Relaxed point defects in Ca3AsN (Pnma)

Each is one defect in a periodic cell, named by the atoms that it adds and removes. Nearby atoms may have rearranged, and its site needn't be the most stable one. Unless it was free, the lattice is the bulk crystal's, which may come from another functional.

C in place of one N atom (As16CCa48N15, charge +3), loosely relaxed in HSE06:
80
Lattice="-13.3493 0 0 0 0 13.3593 -6.6747 9.473 6.6797" pbc="T T T"
Ca -9.906 2.494 3.105
Ca -3.223 2.374 3.179
As -13.382 2.313 3.402
As -6.773 2.363 3.391
N -16.622 4.733 3.392
N -9.948 4.756 3.385
Ca -5.201 0.205 4.787
Ca -11.86 4.498 4.826
Ca -5.14 4.482 4.837
Ca -11.913 0.209 4.949
Ca -8.456 0.252 5.34
Ca -8.499 4.491 5.284
Ca -15.153 4.555 5.26
Ca -1.89 0.187 5.361
Ca -6.664 6.942 6.405
Ca -13.31 7.086 6.449
As -3.423 2.391 6.631
As -10.114 2.341 6.656
N -13.263 4.727 6.733
N -6.605 4.728 6.731
As -16.467 7.111 6.728
N -13.239 9.466 6.697
As -9.715 7.157 6.751
Ca -13.259 2.366 7.04
Ca -6.528 2.365 7.037
N -19.517 9.46 7.151
Ca -11.349 4.957 8.135
Ca -11.294 9.299 8.091
Ca -4.705 4.997 8.185
Ca -17.719 9.083 8.39
Ca -14.71 4.899 8.599
Ca -14.491 9.306 8.597
Ca -8.021 4.975 8.665
Ca -8.094 9.253 8.824
Ca -3.385 2.37 9.584
Ca -9.833 2.375 9.697
N -9.942 0.01 10.044
N -3.42 0.001 9.95
As -13.177 7.076 10.042
As -6.312 7.155 9.99
As -13.482 2.299 10.141
As -6.758 2.414 10.07
N -16.606 4.689 10.066
N -9.943 4.722 10.06
N -9.941 9.442 10.094
Ca -10.076 7.077 10.384
Ca -16.505 6.927 10.482
Ca -5.354 0.154 11.342
Ca -11.735 0.215 11.375
Ca -11.831 4.496 11.485
Ca -5.149 4.514 11.532
Ca -2.242 0.387 11.777
Ca -15.141 4.35 11.918
Ca -8.517 0.19 11.974
Ca -8.528 4.467 11.987
C -0.359 0.018 13.026
Ca -13.406 7.07 13.067
Ca -6.661 7.076 13.087
As -10.098 2.266 13.449
N -13.27 4.721 13.402
N -6.613 4.727 13.396
As -16.501 7.105 13.431
As -9.784 7.067 13.407
N -19.987 9.459 13.423
N -13.311 9.46 13.376
As -3.362 2.399 13.505
Ca -6.519 2.377 13.665
Ca -13.141 2.515 13.79
Ca -11.406 9.16 14.74
Ca -18.078 9.235 14.843
Ca -4.729 4.934 14.867
Ca -11.406 5.053 14.866
Ca -14.787 4.938 15.264
Ca -8.039 4.981 15.298
Ca -14.729 9.23 15.285
Ca -8.068 9.228 15.309
As -13.196 7.062 16.73
As -6.464 7.125 16.773
Ca -16.64 7.079 17.007
Ca -9.999 7.096 17.045

C in place of one N atom (As16CCa48N15, charge +1, atomic moments summing to 1 μB), relaxed in HSE06:
80
Lattice="-13.3493 0 0 0 0 13.3593 -6.6747 9.473 6.6797" pbc="T T T"
Ca -9.993 2.382 3.08
Ca -3.309 2.38 3.101
N -9.998 0.004 3.348
N -3.339 0 3.35
As -6.776 2.364 3.337
As -13.459 2.374 3.373
Ca -11.885 0.184 4.816
Ca -5.218 0.182 4.804
Ca -5.207 4.527 4.792
Ca -11.901 4.562 4.797
Ca -8.545 0.213 5.221
Ca -1.88 0.192 5.233
Ca -8.565 4.495 5.213
Ca -15.229 4.554 5.22
Ca -6.737 6.989 6.364
Ca -13.399 7.106 6.442
N -6.675 0.001 6.678
N -0.001 0.001 6.678
As -10.128 2.36 6.673
As -3.442 2.37 6.668
N -13.353 4.74 6.688
N -6.68 4.712 6.667
As -16.626 7.14 6.67
As -9.882 7.131 6.691
Ca -13.311 2.37 6.929
Ca -6.617 2.358 6.952
Ca -11.461 4.935 8.128
Ca -4.795 4.942 8.14
Ca -11.481 9.295 8.139
Ca -18.086 9.283 8.23
Ca -14.806 4.897 8.563
Ca -8.136 4.909 8.561
Ca -14.786 9.312 8.569
Ca -8.202 9.315 8.627
Ca -3.349 2.374 9.745
Ca -9.972 2.375 9.757
N -10.013 0.001 10.005
As -6.778 2.378 10.039
N -10.013 4.737 10.018
N -3.338 4.737 10.018
As -13.248 7.096 9.995
As -6.555 7.136 9.958
As -13.472 2.337 10.078
Ca -16.677 7.1 10.29
Ca -10.054 7.099 10.278
Ca -11.825 0.159 11.407
Ca -5.24 0.162 11.467
Ca -11.89 4.565 11.474
Ca -5.22 4.577 11.471
Ca -1.94 0.191 11.805
Ca -8.546 0.179 11.896
Ca -15.232 4.531 11.895
Ca -8.565 4.539 11.906
Ca -13.409 7.116 13.083
Ca -6.715 7.104 13.106
As -10.145 2.345 13.343
N -6.673 4.734 13.346
N -6.676 0.001 13.358
C -0.001 0.001 13.357
As -3.401 2.334 13.365
N -13.347 4.762 13.367
As -16.584 7.104 13.367
As -9.898 7.114 13.361
Ca -6.628 2.368 13.593
Ca -13.29 2.485 13.672
Ca -4.798 4.919 14.815
Ca -11.461 4.979 14.822
Ca -18.146 9.282 14.802
Ca -11.481 9.261 14.814
Ca -14.819 4.947 15.243
Ca -8.125 4.911 15.237
Ca -14.808 9.292 15.231
Ca -8.141 9.289 15.219
N -10.013 4.737 16.697
N -3.338 4.737 16.697
As -13.25 7.109 16.697
As -6.567 7.099 16.662
N -10.029 9.47 16.687
Ca -16.717 7.094 16.933
Ca -10.033 7.092 16.955

C in place of one N atom (As16CCa48N15, atomic moments summing to 0.5 μB), relaxed in HSE06:
80
Lattice="-13.3493 0 0 0 0 13.3593 -6.6747 9.473 6.6797" pbc="T T T"
Ca -10.03 2.371 3.057
Ca -3.273 2.38 3.076
N -3.328 0.009 3.325
As -6.789 2.36 3.342
As -13.461 2.391 3.406
Ca -11.885 0.165 4.802
Ca -5.202 0.195 4.8
Ca -5.2 4.508 4.801
Ca -11.887 4.586 4.806
Ca -8.547 0.237 5.22
Ca -1.87 0.18 5.21
Ca -8.557 4.477 5.203
Ca -15.217 4.567 5.211
Ca -6.77 7.038 6.314
Ca -13.375 7.107 6.449
N -13.351 0.006 6.676
N -6.676 0.004 6.676
As -10.122 2.366 6.688
As -3.447 2.368 6.651
N -13.343 4.74 6.678
N -6.678 4.717 6.665
As -16.532 7.075 6.681
As -9.917 7.101 6.69
Ca -13.313 2.375 6.898
Ca -6.611 2.363 6.969
Ca -11.481 4.906 8.145
Ca -4.809 4.982 8.143
Ca -11.462 9.318 8.121
Ca -18.066 9.192 8.159
Ca -14.817 4.911 8.545
Ca -8.145 4.921 8.545
Ca -14.775 9.309 8.578
Ca -8.134 9.283 8.569
Ca -3.368 2.386 9.715
Ca -9.969 2.375 9.784
N -10.025 0.002 10.028
N -3.361 0.013 10.002
As -13.466 2.377 10.014
As -6.788 2.378 10.038
N -16.689 4.742 10.017
N -10.015 4.742 10.016
As -13.239 7.106 9.995
As -6.561 7.106 10.017
N -16.668 9.471 10.03
Ca -10.058 7.109 10.248
Ca -16.66 7.098 10.317
Ca -11.894 0.202 11.463
Ca -5.253 0.174 11.454
Ca -11.883 4.563 11.488
Ca -5.212 4.572 11.488
Ca -8.566 0.164 11.911
Ca -1.963 0.294 11.872
Ca -15.218 4.501 11.888
Ca -8.547 4.577 11.887
Ca -13.417 7.119 13.062
Ca -6.716 7.109 13.135
As -10.109 2.384 13.343
As -9.906 7.118 13.344
N -6.676 0.006 13.356
C -0.002 0.005 13.355
As -3.497 2.409 13.352
N -6.686 4.744 13.354
N -13.35 4.766 13.367
As -16.581 7.115 13.381
Ca -6.652 2.378 13.584
Ca -13.26 2.445 13.717
Ca -4.812 4.917 14.821
Ca -11.471 5.006 14.828
Ca -11.481 9.245 14.812
Ca -18.158 9.302 14.822
Ca -8.141 4.898 15.227
Ca -14.828 4.975 15.231
Ca -14.827 9.287 15.231
Ca -8.143 9.317 15.23
As -6.565 7.091 16.629
N -16.689 4.742 16.696
N -10.014 4.742 16.696
As -13.239 7.125 16.691
Ca -16.754 7.104 16.957
Ca -9.998 7.113 16.975

C in place of one N atom (As16CCa48N15, charge -1), relaxed in HSE06:
80
Lattice="-13.3493 0 0 0 0 13.3593 -6.6747 9.473 6.6797" pbc="T T T"
Ca -10.032 2.358 3.081
Ca -3.269 2.365 3.079
As -13.473 2.407 3.444
As -6.796 2.357 3.353
Ca -11.908 0.144 4.776
Ca -5.221 0.202 4.796
Ca -5.205 4.521 4.805
Ca -11.874 4.605 4.82
Ca -8.557 0.203 5.222
Ca -1.896 0.162 5.239
Ca -8.555 4.499 5.204
Ca -15.214 4.563 5.207
Ca -6.766 7.101 6.302
Ca -13.363 7.101 6.445
N -6.676 0 6.678
N -0.001 0.001 6.678
As -10.111 2.358 6.67
As -3.46 2.368 6.657
N -13.348 4.74 6.672
N -6.682 4.719 6.668
As -16.504 7.044 6.692
As -9.975 7.053 6.671
Ca -13.315 2.375 6.866
Ca -6.634 2.366 6.956
Ca -18.084 9.196 8.077
Ca -11.455 9.308 8.125
Ca -11.51 4.876 8.167
Ca -4.826 4.964 8.15
Ca -14.826 4.915 8.531
Ca -8.156 4.946 8.53
Ca -8.081 9.221 8.617
Ca -14.789 9.297 8.575
Ca -3.339 2.381 9.734
Ca -9.937 2.373 9.766
As -13.449 2.431 9.946
N -9.999 0.003 10.008
N -3.348 0.013 10.005
As -6.779 2.373 10.024
N -10.013 4.737 10.017
N -3.339 4.737 10.018
As -13.247 7.101 10.011
N -16.679 9.461 10.03
N -10.027 9.471 10.027
As -6.577 7.043 10.089
Ca -16.687 7.093 10.301
Ca -10.089 7.1 10.268
Ca -11.945 0.252 11.418
Ca -5.238 0.176 11.46
Ca -11.869 4.529 11.505
Ca -5.2 4.559 11.504
Ca -8.572 0.165 11.91
Ca -15.201 4.51 11.884
Ca -8.515 4.599 11.868
Ca -1.943 0.278 11.958
Ca -13.393 7.108 13.079
Ca -6.712 7.099 13.169
As -3.521 2.428 13.344
N -6.676 0.001 13.358
C -0.001 0 13.357
As -10.053 2.422 13.363
N -6.678 4.734 13.363
N -13.344 4.755 13.367
As -16.568 7.105 13.377
As -9.913 7.116 13.364
Ca -6.664 2.373 13.589
Ca -13.261 2.372 13.732
Ca -4.813 4.91 14.829
Ca -11.471 4.975 14.832
Ca -18.13 9.312 14.796
Ca -11.469 9.27 14.813
Ca -8.152 4.869 15.215
Ca -14.822 4.953 15.23
Ca -14.806 9.272 15.238
Ca -8.118 9.33 15.259
As -6.552 7.067 16.591
N -10.013 4.737 16.698
N -3.338 4.737 16.698
As -13.229 7.117 16.681
Ca -16.757 7.109 16.956
Ca -9.994 7.116 16.954

C in place of one N atom (As16CCa48N15, charge +2, atomic moments summing to 0.5 μB), loosely relaxed in HSE06:
80
Lattice="-13.3493 0 0 0 0 13.3593 -6.6747 9.473 6.6797" pbc="T T T"
Ca -9.925 2.474 3.102
Ca -3.239 2.375 3.16
As -13.393 2.343 3.445
As -6.77 2.349 3.412
N -16.615 4.725 3.388
N -9.952 4.748 3.387
Ca -5.176 0.175 4.795
Ca -11.848 4.512 4.838
Ca -5.132 4.505 4.836
Ca -11.905 0.193 4.945
Ca -8.446 0.25 5.339
Ca -1.881 0.178 5.348
Ca -15.142 4.549 5.253
Ca -8.491 4.478 5.271
Ca -6.694 7.007 6.325
Ca -13.287 7.082 6.45
As -3.42 2.387 6.634
As -10.102 2.344 6.676
N -13.255 4.722 6.734
N -6.605 4.755 6.713
As -16.399 7.044 6.723
N -13.253 9.461 6.699
As -9.759 7.122 6.758
Ca -13.267 2.365 7.022
Ca -6.518 2.378 7.02
N -19.394 9.401 7.039
Ca -11.289 9.33 8.083
Ca -11.365 4.922 8.154
Ca -4.724 5.028 8.189
Ca -17.73 9.015 8.371
Ca -14.722 4.915 8.587
Ca -8.029 4.974 8.631
Ca -14.5 9.288 8.6
Ca -8.028 9.297 8.795
Ca -3.384 2.378 9.596
Ca -9.858 2.369 9.756
N -3.404 0.006 9.975
As -6.341 7.138 10.032
As -13.46 2.323 10.117
As -6.754 2.418 10.059
N -16.604 4.695 10.071
N -9.943 4.727 10.053
As -13.177 7.075 10.054
N -9.923 9.456 10.065
Ca -10.05 7.089 10.326
Ca -16.491 6.924 10.514
Ca -11.816 0.15 11.376
Ca -5.36 0.169 11.354
Ca -11.822 4.515 11.505
Ca -5.144 4.511 11.552
Ca -2.268 0.431 11.866
Ca -15.123 4.32 11.926
Ca -8.554 0.16 11.995
Ca -8.509 4.515 11.957
C -0.413 0.068 13.086
Ca -13.4 7.063 13.092
Ca -6.663 7.081 13.133
As -10.049 2.315 13.446
N -13.267 4.693 13.411
N -6.633 4.737 13.392
As -9.811 7.073 13.385
N -19.985 9.464 13.424
N -13.303 9.465 13.382
As -3.5 2.479 13.47
As -16.485 7.113 13.458
Ca -6.577 2.382 13.655
Ca -13.09 2.445 13.822
Ca -11.401 9.173 14.759
Ca -18.07 9.252 14.846
Ca -4.75 4.937 14.874
Ca -11.412 5.049 14.874
Ca -14.788 4.904 15.257
Ca -8.059 4.948 15.28
Ca -14.74 9.264 15.287
Ca -8.056 9.257 15.342
As -13.192 7.069 16.712
As -6.437 7.066 16.674
N -16.629 9.472 16.742
Ca -16.623 7.072 16.982
Ca -9.984 7.106 17.059
